Relaxed structures from a DFT study of these cases:
- interstitial H in Mo (Im-3m)
- a neutral Mo vacancy in Mo (Im-3m)
- H trapped at a vacancy in Mo (Im-3m)
- H migration by the interstitial mechanism in Mo (Im-3m)

They can include metastable forms, forms that only their symmetry keeps from distorting, and reference structures, such as a clean host or a free molecule. Many lattices were held, and may come from another functional. Learned potentials proposed many of the starting structures, and made any amorphous part.

A supercell (1 H and 108 Mo atoms), relaxed in r2SCAN:
109
Lattice="0 -9.4642 -9.4642 9.4642 -9.4642 0 -9.4642 -9.4642 0" pbc="T T T"
Mo -3.155 -18.929 -9.463
Mo 3.154 -18.929 -9.463
Mo -3.155 -15.774 -9.463
Mo 3.154 -15.774 -9.463
H -0.003 -26.815 -8.672
Mo -1.581 -23.657 -7.885
Mo 1.581 -23.657 -7.885
Mo -4.73 -20.506 -7.885
Mo -1.577 -20.505 -7.888
Mo 1.577 -20.505 -7.888
Mo 4.73 -20.506 -7.885
Mo -7.822 -17.351 -7.852
Mo -4.722 -17.351 -7.885
Mo -1.576 -17.351 -7.887
Mo 1.575 -17.351 -7.887
Mo 4.722 -17.351 -7.885
Mo 7.822 -17.351 -7.852
Mo -4.73 -14.197 -7.885
Mo -1.577 -14.197 -7.888
Mo 1.577 -14.197 -7.888
Mo 4.73 -14.197 -7.885
Mo -1.581 -11.046 -7.885
Mo 1.581 -11.046 -7.885
Mo 0 -22.08 -6.311
Mo -3.153 -18.929 -6.308
Mo 0 -18.928 -6.311
Mo 3.152 -18.929 -6.308
Mo -6.301 -15.769 -6.302
Mo -3.153 -15.774 -6.308
Mo 0 -15.774 -6.311
Mo 3.152 -15.774 -6.308
Mo 6.3 -15.769 -6.302
Mo -6.31 -12.619 -6.31
Mo -3.155 -12.619 -6.31
Mo 0 -12.622 -6.311
Mo 3.155 -12.619 -6.31
Mo 6.309 -12.619 -6.31
Mo -3.164 -9.469 -6.302
Mo 0 -9.475 -6.299
Mo 3.163 -9.469 -6.302
Mo 0 -6.299 -6.298
Mo -1.578 -20.507 -4.734
Mo 1.577 -20.507 -4.734
Mo -4.73 -17.351 -4.73
Mo -1.577 -17.351 -4.732
Mo 1.576 -17.351 -4.732
Mo 4.729 -17.351 -4.73
Mo -7.886 -14.197 -4.732
Mo -4.731 -14.195 -4.73
Mo -1.578 -14.196 -4.734
Mo 1.577 -14.196 -4.734
Mo 4.73 -14.195 -4.73
Mo 7.885 -14.197 -4.731
Mo -4.734 -11.043 -4.73
Mo -1.579 -11.042 -4.732
Mo 1.579 -11.042 -4.732
Mo 4.733 -11.043 -4.73
Mo -1.579 -7.887 -4.724
Mo 1.579 -7.887 -4.724
Mo 0 -18.929 -3.163
Mo -3.155 -15.773 -3.155
Mo 0 -15.773 -3.163
Mo 3.154 -15.773 -3.155
Mo -6.309 -12.62 -3.156
Mo -3.156 -12.619 -3.156
Mo 0 -12.616 -3.157
Mo 3.155 -12.619 -3.156
Mo 6.309 -12.62 -3.156
Mo -6.31 -9.465 -3.155
Mo -3.156 -9.464 -3.152
Mo 0 -9.463 -3.156
Mo 3.155 -9.464 -3.152
Mo 6.309 -9.465 -3.155
Mo -3.156 -6.31 -3.153
Mo 0 -6.311 -3.155
Mo 3.155 -6.31 -3.153
Mo 0 -3.158 -3.157
Mo -1.589 -17.351 -1.588
Mo 1.588 -17.351 -1.588
Mo -4.733 -14.196 -1.577
Mo -1.582 -14.188 -1.585
Mo 1.582 -14.188 -1.585
Mo 4.733 -14.196 -1.577
Mo -7.883 -11.051 -1.585
Mo 7.882 -11.051 -1.585
Mo -4.732 -11.043 -1.577
Mo -1.578 -11.04 -1.578
Mo 1.577 -11.04 -1.579
Mo 4.731 -11.042 -1.577
Mo -4.729 -7.887 -1.577
Mo -1.577 -7.887 -1.575
Mo 1.576 -7.887 -1.575
Mo 4.728 -7.887 -1.577
Mo -1.578 -4.735 -1.578
Mo 1.577 -4.735 -1.578
Mo 0 -15.712 -0.035
Mo -3.155 -12.617 -0.001
Mo 0 -12.61 -0.002
Mo 3.155 -12.617 -0.001
Mo -6.305 -9.468 -0.002
Mo 0 -9.462 -0.001
Mo 6.305 -9.468 -0.001
Mo -6.305 -6.306 -0.002
Mo 0 -6.312 -0.001
Mo 6.305 -6.306 -0.002
Mo -3.155 -3.157 -0.001
Mo 0 -3.164 -0.002
Mo 3.155 -3.157 -0.001
Mo 0 -0.062 -0.035

A supercell (1 H and 107 Mo atoms), relaxed in r2SCAN:
108
Lattice="0 -9.4642 -9.4642 9.4642 -9.4642 0 -9.4642 -9.4642 0" pbc="T T T"
H 0.005 -27.13 -9.45
Mo -1.578 -23.657 -7.886
Mo 1.579 -23.657 -7.886
Mo -4.73 -20.506 -7.887
Mo -1.578 -20.505 -7.886
Mo 1.579 -20.505 -7.886
Mo 4.731 -20.506 -7.887
Mo -7.889 -17.364 -7.889
Mo -4.731 -17.351 -7.887
Mo 4.732 -17.351 -7.887
Mo 7.89 -17.363 -7.889
Mo -1.578 -17.349 -7.886
Mo 1.579 -17.349 -7.886
Mo -4.731 -14.196 -7.891
Mo -1.576 -14.196 -7.887
Mo 1.577 -14.196 -7.887
Mo 4.732 -14.196 -7.891
Mo -1.57 -11.033 -7.894
Mo 1.571 -11.033 -7.894
Mo 0.001 -22.085 -6.307
Mo -3.156 -18.93 -6.308
Mo 0.001 -18.928 -6.3
Mo 3.157 -18.93 -6.308
Mo -6.322 -15.787 -6.322
Mo -3.16 -15.768 -6.304
Mo 0.001 -15.774 -6.307
Mo 3.161 -15.768 -6.304
Mo 6.323 -15.787 -6.322
Mo -6.303 -12.627 -6.303
Mo -3.143 -12.61 -6.321
Mo 0 -12.615 -6.315
Mo 3.144 -12.61 -6.321
Mo 6.304 -12.627 -6.303
Mo -3.149 -9.467 -6.315
Mo 0.001 -9.471 -6.34
Mo 3.15 -9.467 -6.315
Mo 0.001 -6.312 -6.311
Mo -1.577 -20.506 -4.734
Mo 1.578 -20.506 -4.734
Mo -4.732 -17.357 -4.732
Mo -1.576 -17.351 -4.733
Mo 1.578 -17.351 -4.733
Mo 4.733 -17.357 -4.732
Mo -7.89 -14.196 -4.731
Mo -4.732 -14.197 -4.732
Mo -1.573 -14.196 -4.732
Mo 1.574 -14.196 -4.732
Mo 4.733 -14.197 -4.732
Mo 7.891 -14.196 -4.731
Mo -4.732 -11.037 -4.732
Mo -1.577 -11.042 -4.73
Mo 1.578 -11.042 -4.73
Mo 4.733 -11.037 -4.732
Mo -1.577 -7.887 -4.731
Mo 1.578 -7.887 -4.731
Mo -6.303 -15.768 -3.16
Mo 0.001 -15.777 -3.153
Mo 6.304 -15.768 -3.16
Mo -3.161 -12.627 -3.161
Mo 0 -12.621 -3.157
Mo 3.162 -12.627 -3.161
Mo -3.156 -9.465 -3.156
Mo 0.001 -9.464 -3.164
Mo 3.157 -9.465 -3.156
Mo 0.001 -6.31 -3.157
Mo 0 -18.934 -3.124
Mo -3.142 -15.787 -3.142
Mo 3.143 -15.787 -3.142
Mo -6.321 -12.61 -3.143
Mo 6.322 -12.61 -3.143
Mo -6.314 -9.467 -3.149
Mo 6.315 -9.467 -3.149
Mo 0.001 -3.151 -3.148
Mo -1.574 -17.363 -1.575
Mo 1.576 -17.363 -1.575
Mo -4.732 -14.196 -1.573
Mo -1.578 -14.193 -1.578
Mo 1.579 -14.193 -1.578
Mo 4.733 -14.196 -1.573
Mo -7.894 -11.033 -1.57
Mo -4.73 -11.042 -1.577
Mo -1.578 -11.04 -1.578
Mo 1.579 -11.04 -1.578
Mo 4.731 -11.042 -1.577
Mo 7.894 -11.033 -1.57
Mo -4.731 -7.887 -1.577
Mo -1.578 -7.885 -1.578
Mo 1.579 -7.885 -1.578
Mo 4.732 -7.887 -1.577
Mo -1.576 -4.732 -1.576
Mo 1.577 -4.732 -1.576
Mo 0.001 -15.781 0
Mo -3.156 -12.621 0
Mo 0 -12.62 0
Mo 3.157 -12.62 0
Mo -6.339 -9.47 0
Mo -3.164 -9.464 0
Mo 0 -9.463 0
Mo 3.165 -9.464 0
Mo 6.341 -9.47 0
Mo -6.311 -6.312 0
Mo -3.157 -6.31 0
Mo 0 -6.303 0
Mo 3.158 -6.31 0
Mo 6.312 -6.312 0
Mo -3.148 -3.151 0
Mo 3.149 -3.151 0
Mo 0 -3.125 0
